Relaxed point defects in I4Na3Tl (Cmcm)

Each is one defect in a periodic cell, named by the atoms that it adds and removes. Nearby atoms may have rearranged, and its site needn't be the most stable one. Unless it was free, the lattice is the bulk crystal's, which may come from another functional.

One I vacancy (I39Na30Tl10, charge +1), relaxed in r2SCAN+rVV10:
79
Lattice="9.226 0 -4.6771 4.613 0 9.3541 2.3065 -25.6476 0" pbc="T T T"
Na 11.541 -20.521 -3.513
Tl 9.279 -24.262 -1.221
I 9.294 -20.856 -1.226
Na 4.605 -17.56 -1.169
Na 9.221 -17.546 -1.181
I 4.61 -14.413 -1.174
I 9.216 -14.407 -1.162
Na 4.611 -11.252 -1.162
Na 9.214 -11.254 -1.169
I 4.624 -8.074 -1.167
I 9.229 -8.075 -1.169
Na 4.617 -4.968 -1.17
Na 9.235 -4.975 -1.171
I 4.602 -1.836 -1.172
I 9.235 -1.835 -1.188
Tl 4.558 -24.26 -1.13
I 4.55 -20.854 -1.12
I 7.023 -23.774 1.061
Na 6.962 -20.666 1.145
I 11.621 -23.794 1.213
Na 11.527 -20.675 1.19
I 6.921 -17.583 1.154
I 11.543 -17.588 1.159
I 2.305 -17.482 1.176
Na 6.916 -14.385 1.166
Na 11.527 -14.394 1.159
Na 2.298 -14.331 1.179
I 2.308 -11.228 1.173
I 6.915 -11.229 1.169
I 11.529 -11.243 1.172
Na 2.306 -8.086 1.155
Na 6.915 -8.069 1.179
Na 11.526 -8.078 1.17
I 2.314 -4.838 1.166
I 6.931 -4.825 1.168
I 11.534 -4.831 1.167
Tl 2.335 -1.504 1.164
Tl 11.531 -1.5 1.171
Tl 6.933 -1.45 1.178
Tl 4.639 -24.268 3.448
I 4.583 -20.863 3.441
Tl 9.226 -24.289 3.503
I 9.224 -20.817 3.51
Na 4.625 -17.571 3.503
Na 9.237 -17.582 3.496
Na 13.838 -17.56 3.525
I 4.624 -14.415 3.507
I 9.228 -14.429 3.505
I 13.834 -14.409 3.502
Na 4.617 -11.255 3.523
Na 9.23 -11.26 3.507
Na 13.84 -11.255 3.5
I 4.618 -8.078 3.514
I 9.228 -8.077 3.512
I 13.844 -8.081 3.505
Na 4.622 -4.974 3.496
Na 9.226 -4.973 3.52
I 9.229 -1.856 3.505
I 4.611 -1.849 3.514
Tl 13.803 -24.271 3.567
I 13.88 -20.869 3.569
I 6.825 -23.802 5.793
Na 6.903 -20.677 5.834
Na 11.515 -20.675 5.845
I 6.911 -17.585 5.848
Na 6.934 -14.387 5.849
Na 11.542 -14.383 5.838
I 6.93 -11.237 5.85
I 11.537 -11.238 5.844
Na 11.543 -8.087 5.845
Tl 6.901 -1.453 5.84
Tl 11.496 -1.498 5.843
I 11.524 -17.583 5.858
Na 6.926 -8.07 5.865
I 6.917 -4.817 5.852
I 11.533 -4.836 5.851
I 11.423 -23.779 5.955
Na 4.607 -4.975 8.184
I 4.598 -1.831 8.202

One I vacancy (I39Na30Tl10, charge -1), relaxed in r2SCAN+rVV10:
79
Lattice="9.226 0 -4.6771 4.613 0 9.3541 2.3065 -25.6476 0" pbc="T T T"
Na 11.536 -21.052 -3.499
Tl 9.728 -24.235 -1.548
I 4.579 -20.748 -1.161
I 9.257 -20.749 -1.176
Na 4.573 -17.632 -1.151
Na 9.248 -17.627 -1.197
I 4.606 -14.435 -1.169
I 9.221 -14.429 -1.168
Na 4.61 -11.289 -1.158
Na 9.212 -11.264 -1.172
I 4.616 -8.181 -1.169
I 9.226 -8.131 -1.186
Na 4.617 -5.072 -1.173
I 4.615 -2.027 -1.178
I 9.226 -1.857 -1.189
Na 9.251 -4.935 -1.12
Tl 4.121 -24.239 -0.791
Tl 6.893 -1.04 1.042
I 6.949 -23.812 1.065
Na 6.939 -20.75 1.126
I 11.638 -23.759 1.207
Na 11.537 -20.714 1.181
I 2.304 -17.595 1.173
I 6.926 -17.562 1.153
I 11.545 -17.546 1.175
Na 2.311 -14.44 1.181
Na 6.922 -14.431 1.168
Na 11.528 -14.416 1.153
I 2.306 -11.283 1.173
I 6.924 -11.278 1.173
I 11.529 -11.263 1.17
Na 2.309 -8.065 1.163
Na 6.924 -8.068 1.179
Na 11.517 -8.033 1.169
I 6.919 -4.955 1.154
I 2.302 -4.926 1.192
I 11.537 -4.914 1.175
Tl 2.438 -1.422 1.209
Tl 11.532 -0.986 1.162
Tl 4.159 -24.115 2.999
I 9.146 -1.866 3.448
Tl 9.232 -24.163 3.506
I 4.617 -20.727 3.472
I 9.227 -20.724 3.505
I 13.841 -20.726 3.546
Na 4.609 -17.587 3.477
Na 9.233 -17.594 3.494
Na 13.845 -17.59 3.544
I 4.617 -14.414 3.503
I 9.231 -14.423 3.507
I 13.838 -14.421 3.505
Na 4.615 -11.262 3.516
Na 9.228 -11.264 3.509
Na 13.842 -11.261 3.503
I 4.607 -8.137 3.507
I 9.236 -8.13 3.515
I 13.842 -8.131 3.514
Na 4.652 -4.949 3.532
Na 9.196 -4.927 3.484
I 4.7 -1.88 3.557
Tl 14.283 -24.104 4.012
I 6.814 -23.767 5.803
Na 6.905 -20.717 5.842
I 6.911 -17.554 5.834
Na 6.936 -14.427 5.844
Na 11.532 -14.432 5.841
I 6.92 -11.276 5.846
I 11.534 -11.28 5.846
Na 6.918 -8.068 5.849
Na 11.534 -8.066 5.838
I 11.543 -4.923 5.826
Tl 11.393 -1.415 5.802
I 11.508 -23.821 5.949
Na 11.519 -20.757 5.88
I 11.519 -17.568 5.856
I 6.929 -4.948 5.864
Tl 6.948 -1.056 5.965
Na 4.598 -4.932 8.151
I 4.601 -1.857 8.21

One Na vacancy (I40Na29Tl10, charge -1), relaxed in r2SCAN+rVV10:
79
Lattice="9.226 0 -4.6771 4.613 0 9.3541 2.3065 -25.6476 0" pbc="T T T"
I 11.531 -23.727 -3.507
Na 11.54 -20.657 -3.508
I 4.701 -8.089 -1.298
Tl 4.609 -24.325 -1.155
Tl 9.224 -24.313 -1.172
I 4.612 -20.761 -1.171
I 9.22 -20.759 -1.174
Na 4.607 -17.574 -1.17
Na 9.224 -17.578 -1.181
I 4.618 -14.423 -1.185
I 9.211 -14.426 -1.162
Na 9.264 -11.202 -1.224
Na 9.282 -5.025 -1.213
I 4.627 -1.873 -1.181
I 9.211 -1.877 -1.161
Na 4.572 -11.192 -1.134
I 9.149 -8.092 -1.06
Na 4.583 -5.02 -1.137
Na 11.526 -14.385 1.149
Na 11.539 -8.063 1.091
I 6.922 -23.724 1.168
I 11.534 -23.74 1.168
Na 6.92 -20.659 1.154
Na 11.525 -20.667 1.181
I 2.302 -17.557 1.173
I 6.921 -17.554 1.165
I 11.529 -17.558 1.164
Na 2.305 -14.378 1.183
Na 6.916 -14.381 1.165
I 2.308 -11.279 1.163
I 6.923 -11.271 1.165
I 11.531 -11.271 1.164
Na 6.828 -8.065 1.16
I 6.933 -4.808 1.166
I 11.535 -4.806 1.166
I 2.311 -4.749 1.16
Tl 2.307 -1.475 1.169
Tl 6.915 -1.424 1.165
Tl 11.535 -1.431 1.159
I 13.738 -8.098 3.416
Tl 4.614 -24.321 3.493
Tl 9.221 -24.309 3.503
Tl 13.836 -24.309 3.508
I 4.614 -20.763 3.51
I 9.224 -20.767 3.506
I 13.833 -20.767 3.512
Na 4.624 -17.576 3.511
Na 9.237 -17.575 3.498
Na 13.835 -17.579 3.514
I 4.628 -14.427 3.513
I 9.228 -14.424 3.504
I 13.83 -14.424 3.49
Na 4.575 -11.213 3.458
Na 9.223 -11.22 3.504
Na 13.899 -11.203 3.532
I 9.229 -8.093 3.498
Na 4.594 -5.027 3.452
Na 9.23 -5.016 3.521
I 4.621 -1.882 3.516
I 9.235 -1.881 3.503
I 4.718 -8.094 3.587
I 6.913 -23.739 5.84
I 11.527 -23.744 5.848
Na 6.913 -20.665 5.845
I 6.921 -17.558 5.846
I 11.53 -17.56 5.844
Na 6.932 -14.383 5.85
Na 11.549 -14.379 5.834
I 6.928 -11.274 5.836
I 11.533 -11.271 5.831
Na 11.617 -8.067 5.842
I 6.927 -4.802 5.844
I 11.533 -4.805 5.838
Tl 6.925 -1.431 5.848
Tl 11.541 -1.434 5.844
Na 11.527 -20.677 5.851
Na 6.919 -8.065 5.913
Na 4.637 -5.026 8.222
I 4.604 -1.875 8.172

One Tl vacancy (I40Na30Tl9, charge -1), relaxed in r2SCAN+rVV10:
79
Lattice="9.226 0 -4.6771 4.613 0 9.3541 2.3065 -25.6476 0" pbc="T T T"
I 11.525 -23.682 -3.502
Na 11.568 -20.627 -3.518
Tl 6.888 -1.419 -3.417
I 9.377 -1.83 -1.262
Tl 9.219 -24.309 -1.176
I 4.602 -20.703 -1.181
I 9.224 -20.725 -1.17
Na 4.609 -17.583 -1.169
Na 9.221 -17.582 -1.185
I 4.611 -14.391 -1.168
I 9.22 -14.387 -1.176
Na 4.632 -11.242 -1.165
Na 9.211 -11.241 -1.168
I 4.627 -8.111 -1.197
I 9.216 -8.111 -1.152
Na 9.316 -4.907 -1.21
Tl 4.603 -24.558 -1.059
Na 4.554 -4.903 -1.124
I 4.449 -1.831 -1.079
I 6.952 -4.893 1.134
Tl 6.94 -1.414 1.071
I 11.572 -23.758 1.153
I 6.916 -23.678 1.156
Na 11.535 -20.677 1.171
Na 6.897 -20.632 1.16
I 2.297 -17.494 1.17
I 6.921 -17.503 1.167
I 11.529 -17.518 1.168
Na 2.304 -14.387 1.174
Na 6.917 -14.381 1.17
Na 11.528 -14.388 1.156
I 2.314 -11.262 1.167
I 6.913 -11.234 1.174
I 11.526 -11.243 1.165
Na 2.311 -8.123 1.158
Na 11.529 -8.058 1.165
Na 6.91 -8.041 1.177
I 2.312 -5.052 1.161
I 11.567 -4.904 1.198
Tl 11.644 -1.459 1.211
I 4.496 -1.845 3.316
Tl 4.614 -24.559 3.391
Na 4.58 -4.929 3.418
Tl 9.21 -24.347 3.483
Tl 13.846 -24.345 3.529
I 4.618 -20.704 3.515
I 9.228 -20.733 3.504
I 13.827 -20.729 3.514
Na 4.621 -17.583 3.51
Na 9.229 -17.598 3.499
Na 13.839 -17.571 3.51
I 4.613 -14.398 3.509
I 9.228 -14.404 3.509
I 13.834 -14.389 3.504
Na 4.618 -11.26 3.524
Na 9.229 -11.261 3.504
Na 13.839 -11.254 3.49
I 4.63 -8.122 3.524
I 9.229 -8.114 3.509
I 13.826 -8.124 3.493
Na 9.223 -4.972 3.518
I 9.226 -1.893 3.503
I 6.913 -23.771 5.838
I 6.918 -17.516 5.847
I 11.532 -17.517 5.838
Na 6.932 -14.388 5.849
Na 11.537 -14.388 5.838
I 11.54 -11.242 5.839
Na 11.538 -8.048 5.839
I 6.893 -4.904 5.813
Tl 6.801 -1.458 5.799
I 11.486 -23.758 5.858
Na 6.911 -20.684 5.85
Na 11.517 -20.679 5.859
I 6.931 -11.251 5.852
Na 6.922 -8.061 5.86
I 11.512 -4.893 5.876
Na 4.653 -4.922 8.255
I 4.714 -1.84 8.365

One interstitial I atom (I41Na30Tl10, charge +1), loosely relaxed in r2SCAN+rVV10:
81
Lattice="9.226 0 -4.6771 4.613 0 9.3541 2.3065 -25.6476 0" pbc="T T T"
I 11.592 -23.84 -3.472
I 9.123 -20.788 -1.286
Tl 4.71 -24.39 -1.193
Na 9.161 -17.582 -1.189
I 9.238 -8.117 -1.167
Na 4.604 -5.028 -1.169
Na 9.24 -5.03 -1.169
I 9.234 -1.929 -1.164
Tl 9.22 -24.403 -1.146
I 4.709 -20.796 -1.114
Na 4.703 -17.58 -1.089
I 4.649 -14.431 -1.089
I 9.27 -14.44 -1.145
Na 4.637 -11.265 -1.123
Na 9.235 -11.27 -1.135
I 4.627 -8.121 -1.148
I 4.603 -1.921 -1.148
Na 11.133 -20.844 0.864
I 11.444 -17.525 1.087
Tl 11.554 -1.683 1.126
I 6.943 -23.772 1.185
I 11.613 -23.804 1.247
Na 6.947 -20.682 1.201
I 6.963 -17.579 1.239
Na 6.98 -14.388 1.207
Na 11.586 -14.326 1.187
I 6.954 -11.262 1.189
I 2.34 -11.228 1.215
I 11.552 -11.234 1.178
Na 2.334 -8.071 1.201
Na 6.938 -8.108 1.173
Na 11.524 -8.125 1.165
I 11.541 -4.956 1.167
I 2.31 -4.88 1.182
I 6.923 -4.896 1.155
Tl 2.3 -1.464 1.172
Tl 6.936 -1.479 1.177
I 2.447 -17.556 1.311
Na 2.395 -14.331 1.268
Na 2.756 -20.59 1.499
I 13.13 -19.755 2.825
Tl 13.796 -24.893 3.478
Tl 9.223 -24.395 3.526
I 9.202 -20.823 3.514
I 9.279 -14.431 3.533
I 13.878 -14.255 3.54
Na 4.67 -11.269 3.527
Na 9.25 -11.264 3.539
Na 13.873 -11.166 3.529
I 4.634 -8.113 3.524
I 9.245 -8.137 3.514
I 13.847 -8.099 3.517
Na 9.205 -5.073 3.492
Na 4.628 -5.026 3.493
I 9.208 -2.003 3.512
I 4.628 -1.928 3.485
Tl 4.706 -24.405 3.587
Na 4.785 -17.577 3.64
Na 9.258 -17.581 3.556
I 4.69 -14.44 3.587
I 4.783 -20.827 3.662
Na 14.193 -17.155 3.836
I 14.572 -21.691 4.181
I 11.583 -23.822 5.812
I 11.535 -4.952 5.849
I 6.944 -23.863 5.908
Na 7.11 -20.729 5.879
Na 11.417 -20.683 5.865
I 11.561 -17.525 5.885
Na 7.004 -14.379 5.885
Na 11.524 -14.369 5.909
I 6.966 -11.251 5.876
I 11.549 -11.253 5.881
Na 6.935 -8.105 5.864
Na 11.542 -8.123 5.857
I 6.923 -4.909 5.851
Tl 11.52 -1.656 5.894
Tl 6.906 -1.498 5.851
I 7.037 -17.558 5.953
Na 4.622 -5.061 8.187
I 4.64 -2 8.204

One interstitial I atom (I41Na30Tl10, charge -1), relaxed in r2SCAN+rVV10:
81
Lattice="9.226 0 -4.6771 4.613 0 9.3541 2.3065 -25.6476 0" pbc="T T T"
I 11.527 -23.717 -3.506
Na 11.54 -20.672 -3.51
I 9.139 -14.566 -1.306
Na 9.091 -11.319 -1.298
I 4.57 -8.082 -1.284
Na 9.263 -4.955 -1.252
Tl 4.612 -24.261 -1.163
Tl 9.225 -24.279 -1.177
I 4.611 -20.787 -1.174
I 9.227 -20.799 -1.17
Na 9.205 -17.643 -1.197
I 9.233 -1.816 -1.201
Na 4.633 -17.635 -1.142
I 9.278 -8.083 -1.074
Na 4.603 -4.951 -1.074
I 4.6 -1.819 -1.146
I 4.685 -14.561 -1.037
Na 4.723 -11.314 -1.049
I 10.85 -11.69 1.047
Na 7.07 -8.035 1.033
I 11.547 -17.655 1.142
Na 11.5 -14.581 1.143
I 7.049 -4.69 1.088
Tl 6.956 -1.365 1.141
I 11.535 -23.767 1.167
I 6.928 -23.715 1.163
Na 6.924 -20.676 1.161
Na 11.534 -20.718 1.179
I 2.306 -17.597 1.17
I 6.936 -17.62 1.19
Na 2.307 -14.425 1.181
Na 6.995 -14.406 1.193
I 2.308 -11.25 1.169
I 6.807 -11.245 1.225
Na 2.315 -8.016 1.168
Na 11.361 -8.028 1.25
I 11.554 -4.813 1.159
I 2.306 -4.585 1.161
Tl 11.509 -1.393 1.152
Tl 2.306 -1.301 1.167
I 4.728 -7.63 2.804
Na 4.512 -11.267 3.398
Tl 4.618 -24.255 3.497
Tl 9.219 -24.305 3.5
Tl 13.842 -24.278 3.516
I 4.616 -20.774 3.507
I 9.222 -20.832 3.509
I 13.831 -20.785 3.513
Na 9.23 -17.708 3.499
Na 4.625 -17.583 3.496
Na 13.835 -17.589 3.529
I 9.225 -14.656 3.506
I 4.622 -14.456 3.536
I 13.838 -14.452 3.48
Na 9.236 -11.365 3.51
I 9.222 -8.094 3.514
Na 9.22 -4.971 3.519
Na 4.645 -4.767 3.476
I 9.222 -1.856 3.503
I 4.632 -1.734 3.501
Na 13.959 -11.272 3.597
I 13.746 -7.632 4.196
I 6.916 -23.748 5.844
I 11.52 -23.749 5.845
Na 6.907 -20.698 5.85
Na 11.536 -20.684 5.849
I 11.51 -17.624 5.828
Na 11.443 -14.419 5.814
I 11.641 -11.251 5.77
I 4.59 -9.591 5.835
Na 7.063 -8.024 5.769
I 6.901 -17.648 5.878
Na 6.969 -14.577 5.878
I 7.572 -11.672 5.949
I 6.891 -4.811 5.851
I 11.417 -4.698 5.914
Tl 6.937 -1.396 5.862
Tl 11.485 -1.362 5.867
Na 11.416 -8.05 5.972
Na 4.582 -4.772 8.188
I 4.589 -1.736 8.192

One interstitial Na atom (I40Na31Tl10, charge +1), loosely relaxed in r2SCAN+rVV10:
81
Lattice="9.226 0 -4.6771 4.613 0 9.3541 2.3065 -25.6476 0" pbc="T T T"
I 11.519 -23.738 -3.481
Na 11.532 -20.625 -3.503
Tl 9.222 -24.224 -1.165
I 4.608 -20.779 -1.165
I 9.221 -20.825 -1.168
Na 9.221 -17.585 -1.185
Na 4.601 -17.542 -1.164
I 4.609 -14.415 -1.168
I 9.219 -14.43 -1.172
Na 4.614 -11.286 -1.156
Na 9.219 -11.284 -1.172
I 9.229 -8.117 -1.201
Na 9.232 -5.032 -1.195
I 4.564 -1.921 -1.158
I 9.267 -1.926 -1.171
Tl 4.58 -24.087 -1.128
I 4.619 -8.12 -1.139
Na 4.627 -5.026 -1.149
I 6.927 -23.729 1.145
I 6.983 -4.862 1.111
Tl 6.967 -1.347 1.117
I 11.548 -23.755 1.164
Na 6.92 -20.627 1.153
Na 11.519 -20.628 1.173
I 2.302 -17.553 1.177
I 6.922 -17.557 1.163
I 11.527 -17.561 1.164
Na 2.311 -14.4 1.185
Na 6.914 -14.391 1.17
Na 11.525 -14.408 1.151
I 2.312 -11.273 1.174
I 6.929 -11.253 1.169
I 11.531 -11.279 1.165
Na 2.314 -8.152 1.157
Na 11.528 -8.171 1.158
Na 6.961 -8.119 1.163
I 11.463 -5.009 1.176
I 2.31 -4.851 1.158
Tl 2.304 -1.273 1.174
Tl 11.333 -1.015 1.167
Na 4.685 -5.134 3.115
I 4.635 -1.821 3.421
Tl 4.648 -24.093 3.47
Tl 9.204 -24.119 3.452
I 4.614 -20.785 3.506
I 9.228 -20.795 3.503
I 13.826 -20.796 3.515
Na 4.619 -17.557 3.508
Na 9.229 -17.565 3.496
Na 13.838 -17.569 3.524
I 4.619 -14.428 3.508
I 9.229 -14.428 3.503
I 13.837 -14.432 3.504
Na 4.619 -11.309 3.51
Na 9.234 -11.304 3.506
Na 13.845 -11.308 3.501
I 13.833 -8.158 3.523
I 4.618 -8.148 3.492
I 9.226 -8.132 3.509
Na 9.225 -5.031 3.514
I 9.225 -1.923 3.51
Tl 13.86 -24.114 3.56
Na 13.773 -5.144 3.888
I 6.917 -23.729 5.841
Na 6.903 -20.625 5.849
I 11.526 -17.566 5.848
Na 6.932 -14.424 5.846
Na 11.53 -14.409 5.837
I 11.53 -11.266 5.844
I 6.985 -5.002 5.844
Na 4.615 -3.385 5.845
I 11.519 -23.758 5.851
Na 11.536 -20.634 5.86
I 6.915 -17.56 5.851
I 6.923 -11.284 5.851
Na 6.927 -8.166 5.86
Na 11.492 -8.12 5.86
I 11.473 -4.851 5.902
Tl 11.481 -1.353 5.906
Tl 7.114 -1.01 5.858
I 4.59 -1.816 8.265

One interstitial Tl atom (I40Na30Tl11, charge +3), relaxed in r2SCAN+rVV10:
81
Lattice="9.226 0 -4.6771 4.613 0 9.3541 2.3065 -25.6476 0" pbc="T T T"
I 11.542 -23.882 -3.508
Na 11.528 -20.656 -3.502
Na 9.114 -5.015 -1.317
Tl 9.226 -24.134 -1.173
Tl 4.605 -23.945 -1.151
I 9.231 -20.891 -1.171
I 4.611 -20.787 -1.155
Na 4.602 -17.506 -1.165
Na 9.219 -17.53 -1.185
I 4.611 -14.426 -1.156
I 9.217 -14.439 -1.174
Na 4.601 -11.329 -1.153
Na 9.212 -11.337 -1.175
I 4.563 -8.024 -1.19
I 9.282 -8.028 -1.162
I 4.542 -1.921 -1.178
I 9.299 -1.926 -1.156
Na 4.743 -5.01 -1.003
Na 6.967 -8.185 1.137
I 11.52 -5.037 1.145
I 7.075 -4.813 1.143
Tl 7.013 -1.273 1.074
I 6.912 -23.875 1.164
I 11.502 -23.741 1.168
Na 6.927 -20.641 1.151
Na 11.519 -20.586 1.172
I 2.302 -17.619 1.176
I 6.929 -17.611 1.158
I 11.535 -17.592 1.161
Na 11.532 -14.459 1.152
Na 2.302 -14.438 1.182
Na 6.924 -14.427 1.165
I 2.302 -11.275 1.175
I 11.528 -11.33 1.163
I 6.929 -11.235 1.155
Na 11.557 -8.35 1.164
Na 2.318 -8.232 1.157
I 2.307 -4.777 1.168
Tl 2.309 -1.203 1.171
Tl 11.226 -0.735 1.202
Na 4.7 -5.282 2.929
Tl 4.627 -23.957 3.483
Tl 9.197 -23.976 3.464
I 4.608 -20.798 3.49
I 9.219 -20.799 3.497
I 13.834 -20.803 3.522
Na 4.626 -17.524 3.499
Na 9.233 -17.512 3.491
Na 13.832 -17.52 3.522
I 4.625 -14.455 3.502
I 13.831 -14.452 3.514
I 9.231 -14.432 3.504
Na 4.612 -11.385 3.482
Na 13.827 -11.389 3.534
Na 9.23 -11.338 3.509
I 4.629 -8.163 3.514
I 13.821 -8.177 3.494
I 9.223 -8.024 3.508
Na 9.224 -5.007 3.524
I 4.621 -1.859 3.502
I 9.227 -1.925 3.511
Tl 13.867 -23.978 3.553
Na 13.756 -5.3 4.082
I 6.916 -23.732 5.845
I 11.565 -23.728 5.843
Na 6.906 -20.605 5.844
I 6.917 -17.597 5.848
I 11.52 -17.579 5.846
Na 11.516 -14.416 5.848
I 6.924 -11.337 5.847
Na 6.878 -8.358 5.845
Tl 7.232 -0.728 5.818
Na 11.53 -20.575 5.86
Na 6.936 -14.46 5.851
I 11.517 -11.234 5.859
Na 11.494 -8.185 5.878
I 6.927 -5.047 5.888
I 11.392 -4.813 5.887
Tl 4.606 -3.417 5.851
Tl 11.448 -1.278 5.943
I 4.619 -1.861 8.193

One interstitial Tl atom (I40Na30Tl11, charge +1), relaxed in r2SCAN+rVV10:
81
Lattice="9.226 0 -4.6771 4.613 0 9.3541 2.3065 -25.6476 0" pbc="T T T"
Na 11.528 -20.573 -3.497
I 11.517 -23.641 -3.446
Tl 6.805 -1.313 -3.371
Na 9.186 -5.074 -1.266
Tl 9.225 -24.185 -1.165
I 9.223 -20.784 -1.168
I 4.602 -20.73 -1.175
Na 9.216 -17.557 -1.184
Na 4.604 -17.531 -1.166
I 4.608 -14.427 -1.167
I 9.218 -14.439 -1.171
Na 4.616 -11.313 -1.154
Na 9.205 -11.324 -1.188
I 9.194 -8.163 -1.248
I 9.332 -1.948 -1.209
Tl 4.556 -24.04 -1.112
I 4.64 -8.161 -1.11
Na 4.667 -5.073 -1.08
I 4.505 -1.952 -1.124
Tl 7.032 -1.312 1.039
I 6.936 -23.646 1.119
I 11.537 -11.319 1.148
Na 11.508 -8.276 1.133
I 11.189 -5.207 1.143
I 6.977 -4.857 1.116
I 11.571 -23.757 1.155
Na 6.922 -20.574 1.151
Na 11.519 -20.628 1.175
I 11.533 -17.567 1.164
I 2.305 -17.531 1.181
I 6.92 -17.533 1.163
Na 2.304 -14.385 1.179
Na 6.916 -14.388 1.172
Na 11.532 -14.437 1.155
I 2.307 -11.269 1.174
I 6.93 -11.275 1.177
Na 2.314 -8.153 1.157
Na 6.966 -8.147 1.158
I 2.309 -4.85 1.167
Tl 2.307 -1.09 1.173
Tl 11.357 -0.984 1.159
Na 4.667 -5.142 3.072
I 4.705 -1.671 3.302
Tl 9.199 -24.102 3.435
Tl 4.672 -24.048 3.459
I 9.232 -20.768 3.505
I 13.824 -20.761 3.519
I 4.626 -20.741 3.513
Na 9.233 -17.566 3.495
Na 4.623 -17.533 3.511
Na 13.837 -17.547 3.524
I 4.621 -14.432 3.505
I 9.229 -14.447 3.506
I 13.836 -14.436 3.507
Na 4.617 -11.317 3.511
Na 9.233 -11.326 3.507
Na 13.838 -11.318 3.51
I 9.225 -8.191 3.502
I 4.621 -8.137 3.507
I 13.824 -8.146 3.497
Na 9.227 -5.076 3.51
I 9.227 -1.924 3.511
Tl 13.875 -24.098 3.586
Na 13.787 -5.155 3.951
I 6.921 -23.72 5.846
Na 6.905 -20.623 5.846
I 6.92 -17.561 5.849
I 11.526 -17.563 5.846
Na 6.937 -14.434 5.849
Na 11.525 -14.423 5.839
I 11.519 -11.291 5.837
Na 11.478 -8.169 5.84
I 11.497 -23.757 5.864
Na 11.536 -20.627 5.861
I 6.916 -11.323 5.863
Na 6.943 -8.27 5.865
I 7.258 -5.201 5.872
I 11.479 -4.856 5.897
Tl 4.61 -3.478 5.859
Tl 7.096 -0.985 5.867
I 4.523 -1.645 8.397

Tl in place of one Na atom (I40Na29Tl11, charge +2), relaxed in r2SCAN+rVV10:
80
Lattice="9.226 0 -4.6771 4.613 0 9.3541 2.3065 -25.6476 0" pbc="T T T"
I 11.481 -23.651 -3.493
Tl 11.537 -20.693 -3.519
I 9.289 -20.733 -1.341
Tl 4.634 -24.515 -1.205
Na 4.694 -17.516 -1.243
I 9.252 -14.444 -1.21
Na 4.63 -11.218 -1.171
Na 9.208 -11.219 -1.172
I 4.629 -8.053 -1.169
I 9.234 -8.05 -1.171
Na 4.644 -4.979 -1.196
Na 9.243 -4.971 -1.177
I 4.635 -1.838 -1.176
I 9.241 -1.824 -1.186
Tl 9.131 -24.506 -1.105
Na 9.136 -17.507 -1.094
I 4.581 -14.445 -1.126
I 4.523 -20.753 -1.013
I 11.525 -23.679 1.141
Na 11.391 -20.636 1.138
I 11.528 -17.587 1.132
I 6.883 -23.686 1.163
I 2.301 -17.735 1.171
I 6.887 -17.582 1.172
Na 6.92 -14.354 1.17
Na 11.533 -14.359 1.164
Na 2.295 -14.209 1.179
I 2.312 -11.171 1.169
I 6.922 -11.236 1.167
I 11.536 -11.243 1.168
Na 6.941 -8.075 1.175
Na 11.523 -8.079 1.168
Na 2.314 -8.049 1.156
I 2.325 -4.824 1.157
I 6.941 -4.82 1.165
I 11.541 -4.837 1.166
Tl 11.553 -1.569 1.174
Tl 2.34 -1.537 1.166
Tl 6.954 -1.52 1.189
Na 6.956 -20.636 1.26
I 4.446 -20.75 3.399
Na 13.769 -17.515 3.412
Tl 13.715 -24.49 3.462
Tl 9.2 -24.358 3.51
I 9.228 -20.745 3.503
Na 9.237 -17.526 3.496
I 13.878 -14.45 3.533
I 4.584 -14.445 3.478
I 9.234 -14.433 3.498
Na 4.616 -11.213 3.523
Na 9.229 -11.221 3.509
Na 13.842 -11.223 3.496
I 4.631 -8.052 3.513
I 9.237 -8.06 3.516
I 13.84 -8.052 3.505
Na 4.632 -4.98 3.499
Na 9.219 -4.981 3.521
I 4.628 -1.839 3.502
I 9.244 -1.841 3.52
Tl 4.661 -24.518 3.565
I 13.994 -20.747 3.607
Na 4.684 -17.515 3.6
Na 11.532 -20.632 5.713
Na 7.029 -20.668 5.84
I 11.563 -17.585 5.832
Na 6.937 -14.359 5.84
Na 11.511 -14.359 5.838
I 6.929 -11.238 5.846
I 11.538 -11.243 5.846
I 6.928 -4.815 5.846
I 11.547 -4.806 5.842
Tl 6.928 -1.512 5.825
Tl 11.546 -1.504 5.844
I 6.881 -23.708 5.88
I 11.514 -23.681 5.881
I 6.929 -17.607 5.868
Na 6.924 -8.071 5.859
Na 11.54 -8.071 5.85
Na 4.611 -4.978 8.181
I 4.626 -1.838 8.193
